Relaxed structures: V4Mo

The outermost plane of V on both faces of a (0001) film of V4Mo was replaced by Ti, Nb or Ta. The film has 10 atoms in its cell. They relaxed, at the in-plane lattice that an earlier step gave it.

A (0001) film of V4Mo, about 9 Å thick ({111} on the underlying cubic axes), relaxed in PBEsol (our DFT code):
10
Lattice="4.2216 0 0 -2.1108 3.656 0 0 0 20.906" pbc="T T F"
V 0 0 6.839
V 0 2.437 7.577
Mo 2.111 1.219 8.253
V 0 0 9.178
V 0 2.437 10.04
V 2.111 1.219 10.866
V 0 0 11.728
Mo 0 2.437 12.653
V 2.111 1.219 13.329
V 0 0 14.067

A (0001) film of V4Mo, about 9 Å thick ({111} on the underlying cubic axes), relaxed in vdW-DF3-opt1 (Quantum ESPRESSO):
10
Lattice="4.2216 0 0 -2.1108 3.656 0 0 0 20.906" pbc="T T F"
V 0 0 6.832
V 0 2.437 7.561
Mo 2.111 1.219 8.247
V 0 0 9.18
V 0 2.437 10.038
V 2.111 1.219 10.868
V 0 0 11.727
Mo 0 2.437 12.659
V 2.111 1.219 13.345
V 0 0 14.074

A (0001) film of V4Mo, about 9 Å thick ({111} on the underlying cubic axes), relaxed in r2SCAN (our DFT code):
10
Lattice="4.2216 0 0 -2.1108 3.656 0 0 0 20.906" pbc="T T F"
V 0 0 6.785
V 0 2.437 7.538
Mo 2.111 1.219 8.216
V 0 0 9.159
V 0 2.437 10.033
V 2.111 1.219 10.873
V 0 0 11.747
Mo 0 2.437 12.69
V 2.111 1.219 13.368
V 0 0 14.121

A (0001) film of V4Mo, about 9 Å thick ({111} on the underlying cubic axes), with Ti for the outermost V, spin-polarized, relaxed in PBEsol (our DFT code):
10
Lattice="4.2216 0 0 -2.1108 3.656 0 0 0 20.2405" pbc="T T F"
Ti 0 0 6.201
V 0 2.437 7.247
Mo 2.111 1.219 7.901
V 0 0 8.819
V 0 2.437 9.694
V 2.111 1.219 10.547
V 0 0 11.422
Mo 0 2.437 12.339
V 2.111 1.219 12.994
Ti 0 0 14.04

A (0001) film of V4Mo, about 9 Å thick ({111} on the underlying cubic axes), with Ti for the outermost V, spin-polarized, relaxed in r2SCAN (our DFT code) (doubtful):
10
Lattice="4.2216 0 0 -2.1108 3.656 0 0 0 20.2405" pbc="T T F"
Ti 0 0 6.098
V 0 2.437 7.048
Mo 2.111 1.219 7.799
V 0 0 8.77
V 0 2.437 9.686
V 2.111 1.219 10.555
V 0 0 11.47
Mo 0 2.437 12.442
V 2.111 1.219 13.192
Ti 0 0 14.143

A (0001) film of V4Mo, about 9 Å thick ({111} on the underlying cubic axes), with Nb for the outermost V, relaxed in PBEsol (our DFT code):
10
Lattice="4.2216 0 0 -2.1108 3.656 0 0 0 20.2405" pbc="T T F"
Nb 0 0 6.259
V 0 2.437 7.206
Mo 2.111 1.219 7.91
V 0 0 8.849
V 0 2.437 9.698
V 2.111 1.219 10.543
V 0 0 11.392
Mo 0 2.437 12.331
V 2.111 1.219 13.034
Nb 0 0 13.982

A (0001) film of V4Mo, about 9 Å thick ({111} on the underlying cubic axes), with Nb for the outermost V, relaxed in r2SCAN (our DFT code):
10
Lattice="4.2216 0 0 -2.1108 3.656 0 0 0 20.2405" pbc="T T F"
Nb 0 0 6.139
V 0 2.437 7.154
Mo 2.111 1.219 7.865
V 0 0 8.817
V 0 2.437 9.691
V 2.111 1.219 10.549
V 0 0 11.424
Mo 0 2.437 12.375
V 2.111 1.219 13.087
Nb 0 0 14.102

A (0001) film of V4Mo, about 9 Å thick ({111} on the underlying cubic axes), with Ta for the outermost V, relaxed in PBEsol (our DFT code):
10
Lattice="4.2216 0 0 -2.1108 3.656 0 0 0 20.2405" pbc="T T F"
Ta 0 0 6.271
V 0 2.437 7.212
Mo 2.111 1.219 7.888
V 0 0 8.854
V 0 2.437 9.699
V 2.111 1.219 10.541
V 0 0 11.387
Mo 0 2.437 12.353
V 2.111 1.219 13.028
Ta 0 0 13.969

A (0001) film of V4Mo, about 9 Å thick ({111} on the underlying cubic axes), with Ta for the outermost V, relaxed in vdW-DF3-opt1 (Quantum ESPRESSO):
10
Lattice="4.2216 0 0 -2.1108 3.656 0 0 0 20.2405" pbc="T T F"
Ta 0 0 6.26
V 0 2.437 7.198
Mo 2.111 1.219 7.883
V 0 0 8.854
V 0 2.437 9.695
V 2.111 1.219 10.545
V 0 0 11.387
Mo 0 2.437 12.357
V 2.111 1.219 13.043
Ta 0 0 13.981

A (0001) film of V4Mo, about 9 Å thick ({111} on the underlying cubic axes), with Ta for the outermost V, relaxed in r2SCAN (our DFT code):
10
Lattice="4.2216 0 0 -2.1108 3.656 0 0 0 20.2405" pbc="T T F"
Ta 0 0 6.167
V 0 2.437 7.159
Mo 2.111 1.219 7.842
V 0 0 8.824
V 0 2.437 9.695
V 2.111 1.219 10.545
V 0 0 11.416
Mo 0 2.437 12.399
V 2.111 1.219 13.082
Ta 0 0 14.074
